Relaxed structures: Fm-3m LiF(100) on I41/a SrZnF4(001)

4 cells of LiF(100) on 1 of SrZnF4(001), with [01-1] along [100]; the film is strained by −3.3% and −3.3% in the plane and +2.6% along its normal. The learned potential PET-MAD placed the film on the substrate, for up to three pairs of terminations. DFT then relaxed up to 6 Å on each side of the interface, with the rest of the substrate held and the rest of the film rigid, and the same atoms of each slab alone.

The interface (64 F, 36 Li, 7 Sr and 7 Zn atoms), relaxed in r2SCAN+rVV10:
114
Lattice="5.4266 0 0 0 5.4266 0 0 0 51.2" pbc="T T F"
F 4.369 1.279 6.736
F 1.059 4.148 6.737
Zn 5.425 0 7.634
Sr 2.713 2.712 7.69
F 1.378 0.928 8.634
F 4.059 4.487 8.642
F 4.037 1.826 9.603
F 1.401 3.589 9.608
Zn 0 2.714 10.578
Sr 2.713 5.425 10.564
F 0.899 1.335 11.565
F 4.529 4.092 11.566
F 3.623 1.348 12.466
F 1.803 4.079 12.466
Sr 0 0 13.468
Zn 2.713 2.713 13.468
F 1.348 1.803 14.471
F 4.079 3.623 14.471
F 4.079 0.91 15.353
F 1.348 4.517 15.353
Zn 2.713 0 16.356
Sr 0 2.713 16.356
F 1.803 1.366 17.358
F 3.623 4.061 17.358
F 4.517 1.366 18.241
F 0.91 4.061 18.241
Zn 0 0 19.243
Sr 2.713 2.713 19.243
F 1.366 0.91 20.246
F 4.061 4.517 20.246
F 4.062 1.808 21.137
F 1.369 3.616 21.143
Sr 2.713 0.001 22.132
Zn 5.425 2.712 22.144
F 0.943 1.374 23.14
F 4.497 4.067 23.132
F 3.692 1.318 24.014
F 1.752 4.127 24.038
Zn 2.718 2.713 24.901
Sr 5.424 0.005 25.081
F 1.471 1.702 25.903
F 3.994 3.694 25.9
F 0.009 5.418 27.6
Li 1.399 1.405 27.843
Li 4.05 3.999 27.842
F 2.724 5.416 28.068
Li 4.077 1.353 28.221
F 0.011 2.703 28.158
F 2.724 2.703 28.167
Li 1.37 4.053 28.218
F 4.095 1.323 30.148
Li 0.01 2.703 30.116
Li 2.722 2.704 30.13
F 1.351 4.083 30.147
Li 2.723 5.416 30.107
F 1.353 1.327 30.173
F 4.093 4.079 30.174
Li 0.01 5.416 30.312
Li 1.373 1.352 32.192
Li 4.072 1.352 32.219
F 0.009 2.703 32.204
F 2.722 2.703 32.195
Li 1.373 4.054 32.223
Li 4.071 4.054 32.193
F 0.009 5.416 32.226
F 2.722 5.416 32.208
F 1.366 1.347 34.244
F 4.079 1.347 34.244
Li 0.009 2.703 34.244
Li 2.723 2.703 34.244
F 1.366 4.06 34.244
F 4.079 4.06 34.244
Li 0.009 5.417 34.244
Li 2.723 5.417 34.244
Li 1.366 1.347 36.279
Li 4.079 1.347 36.279
F 0.009 2.703 36.279
F 2.723 2.703 36.279
Li 1.366 4.06 36.279
Li 4.079 4.06 36.279
F 0.009 5.417 36.279
F 2.723 5.417 36.279
F 1.366 1.347 38.313
F 4.079 1.347 38.313
Li 0.009 2.703 38.313
Li 2.723 2.703 38.313
F 1.366 4.06 38.313
F 4.079 4.06 38.313
Li 0.009 5.417 38.313
Li 2.723 5.417 38.313
Li 1.366 1.347 40.347
Li 4.079 1.347 40.347
F 0.009 2.703 40.347
F 2.723 2.703 40.347
Li 1.366 4.06 40.347
Li 4.079 4.06 40.347
F 0.009 5.417 40.347
F 2.723 5.417 40.347
F 1.369 1.347 42.389
F 4.082 1.347 42.389
Li 0.012 2.703 42.394
Li 2.725 2.703 42.394
F 1.369 4.06 42.389
F 4.082 4.06 42.389
Li 0.012 5.417 42.394
Li 2.725 5.417 42.394
Li 1.369 1.344 44.377
Li 4.082 1.344 44.377
Li 1.369 4.057 44.377
Li 4.082 4.057 44.377
F 0.013 2.703 44.46
F 2.727 2.703 44.46
F 0.013 5.416 44.46
F 2.727 5.416 44.46

The strained slab of Fm-3m LiF(100) alone (36 F and 36 Li atoms), relaxed in r2SCAN+rVV10:
72
Lattice="5.4266 0 0 0 5.4266 0 0 0 30.24" pbc="T T F"
Li 1.364 1.345 7.017
Li 4.078 1.345 7.016
F 0.008 2.703 6.958
F 2.722 2.703 6.957
Li 1.364 4.06 7.015
Li 4.078 4.059 7.016
F 0.008 5.416 6.956
F 2.721 5.416 6.958
F 1.364 1.347 9.014
F 4.078 1.347 9.013
Li 0.008 2.704 8.999
Li 2.721 2.703 9.002
F 1.364 4.06 9.014
F 4.078 4.06 9.013
Li 0.007 5.416 9.006
Li 2.721 5.416 9.001
Li 1.362 1.348 11.049
F 2.72 2.704 11.05
Li 1.363 4.06 11.05
F 0.007 5.418 11.05
Li 4.076 1.347 11.051
F 0.007 2.705 11.05
Li 4.076 4.06 11.051
F 2.72 5.418 11.05
F 1.363 1.349 13.085
F 4.076 1.349 13.085
Li 0.006 2.705 13.085
Li 2.72 2.705 13.085
F 1.363 4.062 13.085
F 4.076 4.062 13.085
Li 0.006 5.419 13.085
Li 2.72 5.419 13.085
Li 1.363 1.349 15.119
Li 4.076 1.349 15.119
F 0.006 2.705 15.119
F 2.72 2.705 15.119
Li 1.363 4.062 15.119
Li 4.076 4.062 15.119
F 0.006 5.419 15.119
F 2.72 5.419 15.119
F 1.363 1.349 17.154
F 4.076 1.349 17.154
Li 0.006 2.705 17.154
Li 2.72 2.705 17.154
F 1.363 4.062 17.154
F 4.076 4.062 17.154
Li 0.006 5.419 17.154
Li 2.72 5.419 17.154
Li 1.363 1.349 19.188
Li 4.076 1.349 19.188
F 0.006 2.705 19.188
F 2.72 2.705 19.188
Li 1.363 4.062 19.188
Li 4.076 4.062 19.188
F 0.006 5.419 19.188
F 2.72 5.419 19.188
F 1.366 1.349 21.23
F 4.079 1.349 21.23
Li 0.009 2.705 21.235
Li 2.722 2.705 21.235
F 1.366 4.062 21.23
F 4.079 4.062 21.23
Li 0.009 5.419 21.235
Li 2.722 5.419 21.235
Li 1.366 1.346 23.218
Li 4.079 1.346 23.218
Li 1.366 4.059 23.218
Li 4.079 4.059 23.218
F 0.01 2.705 23.301
F 2.724 2.705 23.301
F 0.01 5.418 23.301
F 2.724 5.418 23.301
